Relaxed surfaces of CuBeCo (P4/mmm)

Miller indices refer to the conventional cell with roughly a = 2.6 Å, c = 8.8 Å. A slab's termination, or an adsorbate's site, needn't be the most stable one. Unless it was free, the lattice is the bulk crystal's, which may come from another functional.

A (001) slab (4 Be, 4 Co and 4 Cu atoms, net moment 2.2 μB), relaxed in PBEsol with the first 5 atoms held:
12
Lattice="2.6299 0 0 0 2.6299 0 0 0 29.2461" pbc="T T F"
Co 0 0 12.773
Be 1.315 1.315 13.917
Cu 0 0 15.329
Be 1.315 1.315 16.742
Co 0 0 17.885
Cu 0 0 6.99
Be 1.315 1.315 8.344
Co 0 0 9.621
Cu 1.315 1.315 11.191
Cu 1.315 1.315 19.46
Co 0 0 21.041
Be 1.315 1.315 22.097
